Relaxed point defects in Mg3HgS4 (P-43m)

Each is one defect in a periodic cell, named by the atoms that it adds and removes. Nearby atoms may have rearranged, and its site needn't be the most stable one. Unless it was free, the lattice is the bulk crystal's, which may come from another functional.

Au in place of one Mg atom (AuHg6Mg17S24, charge +1, atomic moments summing to 1.4 μB), relaxed in r2SCAN:
48
Lattice="-5.7237 -5.7237 5.7237 -5.7237 5.7237 5.7237 -5.7237 0 -11.4475" pbc="T T T"
S -7.208 -1.466 -9.949
S -9.969 -1.484 -7.197
S -7.271 1.51 -7.205
Mg -8.527 -2.819 -5.754
Hg -5.668 0.027 -5.745
Mg -8.639 2.908 -5.691
S -7.161 -1.454 -4.274
S -9.892 -4.219 -4.238
S -12.972 -1.502 -4.196
S -9.986 1.469 -4.247
Au -11.447 -2.915 -2.869
Mg -8.547 0.021 -2.918
Mg -2.859 0.011 -2.861
Mg -11.447 2.866 -2.863
Mg -5.721 2.861 -2.851
Mg -14.347 0.024 -2.805
S -7.153 -4.239 -1.489
S -9.922 -1.512 -1.528
S -4.224 -1.484 -1.49
S -12.905 1.47 -1.476
S -7.215 1.479 -1.492
S -9.957 4.253 -1.5
Mg -8.534 -2.906 -0.001
Hg -11.431 -0.021 -0.003
Hg -5.73 -0.018 -0.029
Hg -0.046 0.029 0.017
Mg -8.577 2.867 -0.01
S -9.96 -4.222 1.476
S -12.917 -1.482 1.473
S -7.206 -1.485 1.469
S -9.945 1.457 1.456
S -4.291 1.485 1.492
S -7.217 4.244 1.489
Mg -2.914 -0.003 2.825
Mg -11.414 2.863 2.841
Mg -5.726 -2.859 2.853
Mg -14.249 -0.006 2.9
Mg -8.585 -0.023 2.862
Mg -5.759 2.861 2.884
S -7.208 -4.22 4.252
S -9.96 -1.49 4.253
S -7.225 1.455 4.271
S -4.283 4.266 4.273
Mg -8.633 -2.902 5.73
Hg -11.43 -0.019 5.748
Hg -5.73 -0.021 5.721
Mg -8.591 2.867 5.738
S -9.957 1.482 7.219

Au in place of one Mg atom (AuHg6Mg17S24, charge +3), loosely relaxed in r2SCAN:
48
Lattice="-5.7237 -5.7237 5.7237 -5.7237 5.7237 5.7237 -5.7237 0 -11.4475" pbc="T T T"
S -7.348 1.274 -6.927
Mg -8.537 -2.737 -5.764
Hg -5.514 -0.08 -5.625
Mg -8.659 2.925 -5.634
S -9.851 -4.276 -4.264
S -7.139 -1.518 -4.198
S -9.985 1.499 -4.177
S -12.891 4.241 -4.179
Mg -8.277 0.25 -3.109
Au -12.694 -2.868 -2.862
S -10.362 -2.911 -2.849
Mg -5.628 -2.801 -2.751
Mg -2.852 0.01 -2.829
Mg -11.427 2.872 -2.793
S -7.167 -4.215 -1.49
S -15.643 -1.435 -1.469
S -4.161 -1.438 -1.405
S -12.927 1.5 -1.447
S -7.152 1.488 -1.418
S -9.93 4.201 -1.434
Hg -5.613 0.024 0.039
Mg -8.518 2.878 0.043
Mg -8.286 -3.126 0.285
Hg -11.728 0.382 0.414
S -12.929 -1.477 1.524
S -7.178 -1.4 1.487
S -9.9 1.541 1.548
S -4.153 1.555 1.527
S -7.188 4.3 1.498
S -9.977 -4.207 1.556
Mg -5.699 2.917 2.845
Mg -11.432 -2.808 2.938
Mg -5.714 -2.801 2.859
Mg -8.541 0.034 2.911
Mg -2.893 -0.039 2.858
Mg -14.266 -0.056 3.003
S -7.201 -4.175 4.223
S -4.248 -1.477 4.249
S -9.966 -1.411 4.225
S -7.175 1.561 4.235
Hg -6.016 5.532 5.505
Hg -5.578 0.165 5.57
Mg -8.631 -2.817 5.655
Hg -11.39 -0.005 5.769
Mg -8.55 2.859 5.77
S -7.318 -1.221 6.997
S -9.992 1.554 7.21
Mg -8.644 0.118 8.594

Au in place of one Mg atom (AuHg6Mg17S24, charge -1), loosely relaxed in r2SCAN:
48
Lattice="-5.7237 -5.7237 5.7237 -5.7237 5.7237 5.7237 -5.7237 0 -11.4475" pbc="T T T"
S -7.301 1.27 -6.987
Hg -11.259 0.064 -5.781
Mg -8.592 -2.887 -5.682
Hg -5.574 -0.082 -5.658
Mg -8.566 2.911 -5.722
Hg -11.298 -5.638 -5.629
S -9.966 -4.167 -4.174
S -7.185 -1.487 -4.224
S -9.941 1.536 -4.205
Au -12.456 -2.859 -2.866
Mg -5.754 2.87 -2.888
Mg -14.307 0.018 -2.843
Mg -8.607 -0.032 -2.845
Mg -2.84 -0.006 -2.835
Mg -11.481 2.872 -2.849
S -7.197 -4.244 -1.456
S -9.962 -1.529 -1.54
S -4.239 -1.493 -1.476
S -12.921 1.483 -1.454
S -7.2 1.473 -1.491
S -9.916 4.213 -1.507
Hg -11.315 -0.061 -0.093
Mg -8.619 -2.831 -0.035
Hg -5.742 -0.018 -0.001
Mg -8.569 2.843 0.004
S -9.929 -4.229 1.519
S -7.224 -1.484 1.488
S -12.908 -1.433 1.469
S -9.958 1.493 1.495
S -4.26 1.474 1.48
S -7.204 4.248 1.474
Mg -14.315 0.049 2.827
Mg -2.845 -0.011 2.837
Mg -5.762 -2.874 2.875
Mg -8.59 0.004 2.874
Mg -11.456 2.848 2.874
Mg -5.733 2.869 2.86
S -9.982 -1.5 4.221
S -4.219 -1.525 4.204
S -7.197 1.486 4.235
S -4.256 4.246 4.231
S -7.195 -4.269 4.271
Mg -8.588 -2.876 5.719
Hg -11.413 0.004 5.719
Mg -8.568 2.858 5.731
S -7.299 -1.256 6.985
S -9.98 1.509 7.215
S -7.185 4.252 7.175

Au in place of one Mg atom (AuHg6Mg17S24, atomic moments summing to 0.7 μB), relaxed in r2SCAN:
48
Lattice="-5.7237 -5.7237 5.7237 -5.7237 5.7237 5.7237 -5.7237 0 -11.4475" pbc="T T T"
S -7.181 -1.437 -9.958
Mg -8.556 0.079 -8.607
S -9.912 -1.446 -7.242
S -7.263 1.571 -7.127
Mg -8.507 -2.827 -5.797
Hg -11.418 -5.67 -5.723
Hg -5.745 0.053 -5.732
Mg -8.658 2.9 -5.647
S -9.903 -4.158 -4.321
S -7.182 -1.483 -4.247
S -10.002 1.435 -4.221
Au -11.446 -2.852 -2.864
Mg -14.278 -0.06 -2.858
Mg -8.614 -0.061 -2.864
Mg -2.86 -0.024 -2.861
Mg -11.446 2.868 -2.862
Mg -5.773 2.859 -2.867
S -7.18 -4.233 -1.454
S -4.23 -1.494 -1.467
S -12.888 1.436 -1.503
S -7.249 1.461 -1.495
S -9.983 4.283 -1.491
S -9.908 -1.561 -1.394
Hg -11.42 -0.058 0.013
Hg -5.746 -0.007 -0.025
Mg -8.606 2.874 -0.022
Mg -8.533 -2.911 0.086
S -9.978 -4.252 1.524
S -7.174 -1.48 1.517
S -12.975 -1.443 1.517
S -9.959 1.482 1.474
S -4.266 1.489 1.457
S -7.212 4.233 1.467
Mg -5.674 -2.863 2.868
Mg -8.584 0.004 2.863
Mg -14.333 0.078 2.882
Mg -11.434 2.858 2.867
Mg -5.738 2.856 2.858
S -7.191 -4.249 4.203
S -9.993 -1.484 4.207
S -4.261 4.236 4.244
S -7.21 1.48 4.254
Mg -8.636 -2.911 5.643
Hg -5.741 -0.06 5.706
Hg -11.417 -0.007 5.743
Mg -8.562 2.873 5.751
S -7.26 -1.557 7.118
S -9.921 1.462 7.222

Au in place of one Mg atom (AuHg6Mg17S24, charge +2, atomic moments summing to 0.7 μB), loosely relaxed in r2SCAN:
48
Lattice="-5.7237 -5.7237 5.7237 -5.7237 5.7237 5.7237 -5.7237 0 -11.4475" pbc="T T T"
S -7.2 -1.486 -9.897
S -9.975 4.254 -7.168
S -7.299 1.318 -6.927
Mg -8.536 -2.684 -5.746
Hg -5.486 -0.028 -5.661
Mg -8.657 2.877 -5.633
S -7.038 -1.499 -4.259
S -10.009 1.465 -4.178
S -9.707 -3.901 -3.889
Mg -8.523 -0.059 -3.061
Mg -2.83 0.047 -2.889
Mg -5.758 2.822 -2.819
Mg -11.432 2.868 -2.803
Au -12.488 -2.698 -2.695
S -9.977 -2.447 -2.438
S -7.262 1.367 -1.526
S -9.906 4.211 -1.472
S -4.136 -1.415 -1.446
S -12.973 1.521 -1.442
Mg -8.495 -3.027 -0.065
Hg -5.685 0.004 -0.005
Mg -8.516 2.828 -0.02
Hg -11.77 0.371 0.389
S -7.27 -1.475 1.37
S -9.93 -4.162 1.494
S -12.954 -1.479 1.527
S -9.891 1.489 1.5
S -4.232 1.5 1.492
S -7.201 4.251 1.475
Mg -5.763 -2.79 2.797
Mg -5.733 2.863 2.843
Mg -8.577 -0.058 2.872
Mg -2.877 0.03 2.875
Mg -11.307 2.909 2.931
Mg -14.196 -0.005 3.032
S -7.198 -4.164 4.234
S -9.974 -1.524 4.224
S -4.267 -1.465 4.212
S -7.243 1.512 4.205
S -12.729 1.451 4.273
Hg -6.063 5.496 5.482
Hg -5.636 0.141 5.581
Mg -8.605 -2.841 5.74
Hg -11.312 -0.077 5.812
Mg -8.582 2.847 5.756
S -7.309 -1.214 7.05
S -9.985 1.538 7.239
Mg -8.657 0.069 8.622
